Relaxed structures: R-3 MnTiO3(10-14) on Fm-3m Cs2SnCl6(110)

2 cells of MnTiO3(10-14) on 1 of Cs2SnCl6(110), with [20-2-1] along [1-10]; the film is strained by +0.6% and −3.7% in the plane and +1.7% along its normal. The learned potential PET-MAD placed the film on the substrate, for up to three pairs of terminations. DFT then relaxed up to 6 Å on each side of the interface, with the rest of the substrate held and the rest of the film rigid, and the same atoms of each slab alone.

The interface (30 Cl, 10 Cs, 28 Mn, 84 O, 5 Sn and 28 Ti atoms), relaxed in r2SCAN+rVV10:
185
Lattice="7.2744 0 0 0 10.2876 0 0 0 51.2" pbc="T T F"
Cl 5.512 0.003 6.516
Cl 1.758 10.284 6.517
Cl 0.001 2.454 8.244
Cl 7.268 7.829 8.237
Sn 7.272 10.285 8.178
Cs 3.639 2.467 8.28
Cs 3.639 7.818 8.271
Cl 1.714 10.283 9.968
Cl 5.558 10.285 9.968
Cl 1.918 5.147 10.125
Cl 5.355 5.141 10.123
Cs 0.002 2.559 11.868
Cl 3.631 2.695 11.878
Sn 3.638 5.145 11.883
Cl 3.639 7.597 11.879
Cs 0.002 7.729 11.868
Cl 1.904 5.144 13.615
Cl 5.371 5.144 13.615
Cl 1.734 0 13.785
Cl 5.541 0 13.785
Sn 0 0 15.518
Cl 0 2.452 15.518
Cs 3.637 2.572 15.518
Cs 3.637 7.716 15.518
Cl 0 7.836 15.518
Cl 1.734 0 17.252
Cl 5.541 0 17.252
Cl 1.904 5.144 17.422
Cl 5.371 5.144 17.422
Cs 0.005 2.572 19.128
Cl 3.638 2.71 19.187
Sn 3.636 5.154 19.157
Cl 3.634 7.599 19.151
Cs 0.033 7.713 19.17
Cl 1.883 5.165 20.89
Cl 5.362 5.177 20.902
Cl 5.578 10.207 20.872
Cl 1.811 0.067 21.243
Cl 7.051 2.528 22.613
Sn 7.143 0.079 22.729
Cs 3.514 2.706 22.914
Cs 3.641 7.633 22.857
Cl 0.073 7.935 22.912
Cl 5.217 0.008 24.21
Cl 1.311 0.469 24.708
O 4.357 7.651 25.731
O 4.382 2.524 25.773
O 3.404 4.911 26.343
O 7.036 3.454 26.379
O 7.006 8.516 26.432
O 3.43 10.037 26.545
Ti 5.266 3.903 26.719
Ti 5.271 9.064 26.689
Mn 1.668 4.024 26.822
Mn 1.645 9.153 26.805
Ti 3.897 1.404 27.14
Mn 0.137 1.572 27.131
Ti 3.869 6.553 27.069
O 5.651 5.707 27.321
Mn 0.098 6.711 27.263
O 5.695 0.566 27.389
O 2.139 2.14 27.504
O 2.112 7.252 27.479
O 4.792 8.164 28.223
O 4.815 3.049 28.253
O 1.019 5.057 28.49
O 1.033 10.196 28.492
O 3.654 5.914 29.137
O 3.666 0.811 29.174
O 0.126 2.381 29.232
O 0.114 7.508 29.259
Ti 1.957 1.488 29.489
Ti 1.972 6.623 29.494
Mn 5.624 1.473 29.606
Mn 5.581 6.632 29.608
Mn 4.13 4.066 29.937
Mn 4.134 9.216 29.897
Ti 0.529 4.056 29.991
Ti 0.536 9.204 29.986
O 2.353 8.305 30.236
O 2.345 3.165 30.252
O 6.105 4.757 30.353
O 6.104 9.886 30.35
O 1.433 0.49 30.994
O 1.445 5.634 30.996
O 4.978 2.503 31.314
O 4.967 7.647 31.314
O 0.336 3.349 31.969
O 0.336 8.493 31.969
O 4.059 4.981 32.059
O 4.059 10.125 32.059
Ti 5.906 4.066 32.329
Ti 5.906 9.21 32.329
Mn 2.27 4.079 32.393
Mn 2.27 9.223 32.393
Mn 0.815 1.494 32.739
Mn 0.815 6.638 32.739
Ti 4.453 1.508 32.802
Ti 4.453 6.652 32.802
O 6.297 0.596 33.071
O 6.297 5.739 33.071
O 2.747 2.226 33.163
O 2.747 7.37 33.163
O 5.387 3.063 33.827
O 5.387 8.207 33.827
O 1.641 5.084 34.115
O 1.641 10.227 34.115
O 4.279 0.777 34.779
O 4.279 5.921 34.779
O 0.728 2.41 34.87
O 0.728 7.553 34.87
Ti 2.574 1.494 35.139
Ti 2.574 6.638 35.139
Mn 6.213 1.507 35.203
Mn 6.213 6.651 35.203
Ti 1.122 4.08 35.613
Mn 4.758 4.066 35.55
Ti 1.122 9.223 35.613
Mn 4.758 9.21 35.55
O 2.966 3.167 35.882
O 2.966 8.311 35.882
O 6.69 4.798 35.974
O 6.69 9.942 35.974
O 2.055 0.491 36.638
O 2.055 5.635 36.638
O 5.584 2.512 36.925
O 5.584 7.655 36.925
O 0.948 3.349 37.59
O 0.948 8.493 37.59
O 4.671 4.981 37.681
O 4.671 10.125 37.681
Mn 2.881 4.079 38.014
Ti 6.518 4.066 37.95
Mn 2.881 9.223 38.014
Ti 6.518 9.209 37.95
Mn 1.427 1.494 38.361
Ti 5.065 1.508 38.423
Mn 1.427 6.638 38.361
Ti 5.065 6.652 38.423
O 6.909 0.596 38.692
O 6.909 5.739 38.692
O 3.359 2.226 38.784
O 3.359 7.37 38.784
O 5.999 3.063 39.448
O 5.999 8.207 39.448
O 2.239 5.1 39.647
O 2.239 10.243 39.647
O 4.866 0.8 40.371
O 1.321 2.39 40.427
O 4.866 5.944 40.371
O 1.321 7.534 40.427
Ti 3.178 1.524 40.708
Mn 6.81 1.505 40.707
Mn 6.81 6.648 40.707
Ti 3.178 6.668 40.708
Ti 1.675 4.098 41.13
Mn 5.393 4.101 41.109
Ti 1.675 9.242 41.13
Mn 5.393 9.245 41.109
O 3.575 3.223 41.39
O 3.575 8.367 41.39
O 0.019 4.815 41.461
O 0.019 9.959 41.461
O 2.641 0.501 42.179
O 2.641 5.645 42.179
O 6.154 2.536 42.332
O 6.154 7.68 42.332
O 1.568 3.471 43.152
O 5.259 4.974 43.231
O 1.568 8.614 43.152
O 5.259 10.118 43.231
Mn 3.562 3.952 43.283
Mn 3.562 9.096 43.283
Ti 7.067 4.173 43.547
Ti 7.067 9.316 43.547
Mn 1.947 1.611 43.706
Mn 1.947 6.755 43.706
Ti 5.655 1.667 43.849
Ti 5.655 6.81 43.849
O 0.25 0.67 44.197
O 3.896 2.146 44.157
O 0.25 5.814 44.197
O 3.896 7.29 44.157
O 6.51 3.042 44.827
O 6.51 8.186 44.827

The strained slab of R-3 MnTiO3(10-14) alone (28 Mn, 84 O and 28 Ti atoms), relaxed in r2SCAN+rVV10:
140
Lattice="7.2744 0 0 0 10.2876 0 0 0 32" pbc="T T F"
O 4.399 2.517 6.402
O 4.399 7.66 6.402
O 7.026 3.444 7.044
O 7.026 8.588 7.044
O 3.411 4.897 7.056
O 3.411 10.041 7.056
Ti 5.247 3.903 7.352
Mn 1.659 4.024 7.445
Ti 5.247 9.047 7.352
Mn 1.659 9.167 7.445
Ti 3.877 1.407 7.715
Ti 3.877 6.551 7.715
Mn 0.097 1.603 7.881
Mn 0.097 6.747 7.881
O 5.663 0.573 7.985
O 5.663 5.717 7.986
O 2.114 2.125 8.127
O 2.114 7.269 8.127
O 4.794 3.036 8.885
O 4.794 8.18 8.885
O 1.021 5.055 9.132
O 1.021 10.199 9.131
O 3.65 0.784 9.788
O 3.65 5.928 9.788
O 0.105 2.367 9.889
O 0.105 7.511 9.889
Ti 1.963 1.478 10.126
Ti 1.963 6.622 10.126
Mn 5.585 1.475 10.243
Mn 5.585 6.619 10.243
Ti 0.519 4.058 10.623
Mn 4.114 4.07 10.556
Ti 0.519 9.202 10.623
Mn 4.114 9.213 10.556
O 2.335 3.159 10.883
O 2.335 8.302 10.883
O 6.091 4.75 10.981
O 6.091 9.894 10.981
O 1.426 0.486 11.63
O 1.426 5.63 11.63
O 4.952 2.504 11.938
O 4.952 7.648 11.938
O 0.314 3.349 12.589
O 0.314 8.493 12.589
O 4.037 4.982 12.68
O 4.037 10.126 12.68
Ti 5.883 4.066 12.949
Ti 5.883 9.21 12.949
Mn 2.247 4.08 13.013
Mn 2.247 9.223 13.013
Mn 0.792 1.495 13.36
Ti 4.431 1.508 13.423
Mn 0.792 6.639 13.36
Ti 4.431 6.652 13.423
O 6.275 0.596 13.692
O 6.275 5.74 13.692
O 2.725 2.227 13.784
O 2.725 7.37 13.784
O 5.364 3.064 14.448
O 5.364 8.208 14.448
O 1.618 5.084 14.735
O 1.618 10.228 14.735
O 4.257 0.777 15.4
O 4.257 5.921 15.4
O 0.705 2.41 15.491
O 0.705 7.554 15.491
Ti 2.552 1.494 15.76
Mn 6.19 1.508 15.824
Ti 2.552 6.638 15.76
Mn 6.19 6.652 15.824
Ti 1.1 4.08 16.233
Mn 4.735 4.067 16.171
Ti 1.1 9.224 16.233
Mn 4.735 9.211 16.171
O 2.943 3.168 16.502
O 2.943 8.312 16.502
O 6.668 4.798 16.594
O 6.668 9.942 16.594
O 2.033 0.492 17.258
O 2.033 5.636 17.258
O 5.561 2.512 17.546
O 5.561 7.656 17.546
O 0.926 3.349 18.211
O 0.926 8.493 18.211
O 4.649 4.982 18.301
O 4.649 10.126 18.301
Mn 2.859 4.08 18.635
Ti 6.495 4.066 18.571
Mn 2.859 9.223 18.635
Ti 6.495 9.21 18.571
Mn 1.404 1.495 18.981
Ti 5.043 1.508 19.044
Mn 1.404 6.639 18.981
Ti 5.043 6.652 19.044
O 6.886 0.596 19.313
O 6.886 5.74 19.313
O 3.336 2.227 19.405
O 3.336 7.37 19.405
O 5.976 3.064 20.069
O 5.976 8.208 20.069
O 2.217 5.1 20.268
O 2.217 10.244 20.268
O 4.843 0.801 20.992
O 1.299 2.391 21.047
O 4.843 5.944 20.992
O 1.299 7.534 21.047
Ti 3.155 1.525 21.328
Mn 6.788 1.505 21.328
Mn 6.788 6.649 21.328
Ti 3.155 6.668 21.328
Mn 5.371 4.102 21.73
Mn 5.371 9.245 21.73
Ti 1.653 4.098 21.751
Ti 1.653 9.242 21.751
O 3.553 3.223 22.01
O 3.553 8.367 22.01
O 7.271 4.816 22.081
O 7.271 9.959 22.081
O 2.619 0.501 22.799
O 2.619 5.645 22.799
O 6.131 2.537 22.953
O 6.131 7.681 22.953
O 1.546 3.471 23.772
O 1.546 8.615 23.772
Mn 3.539 3.952 23.904
O 5.237 4.974 23.852
Mn 3.539 9.096 23.904
O 5.237 10.118 23.852
Ti 7.044 4.173 24.168
Ti 7.044 9.317 24.168
Mn 1.924 1.612 24.327
Mn 1.924 6.756 24.327
Ti 5.632 1.667 24.469
Ti 5.632 6.811 24.469
O 0.227 0.671 24.818
O 3.874 2.147 24.777
O 0.227 5.814 24.818
O 3.874 7.29 24.777
O 6.488 3.043 25.447
O 6.488 8.186 25.447
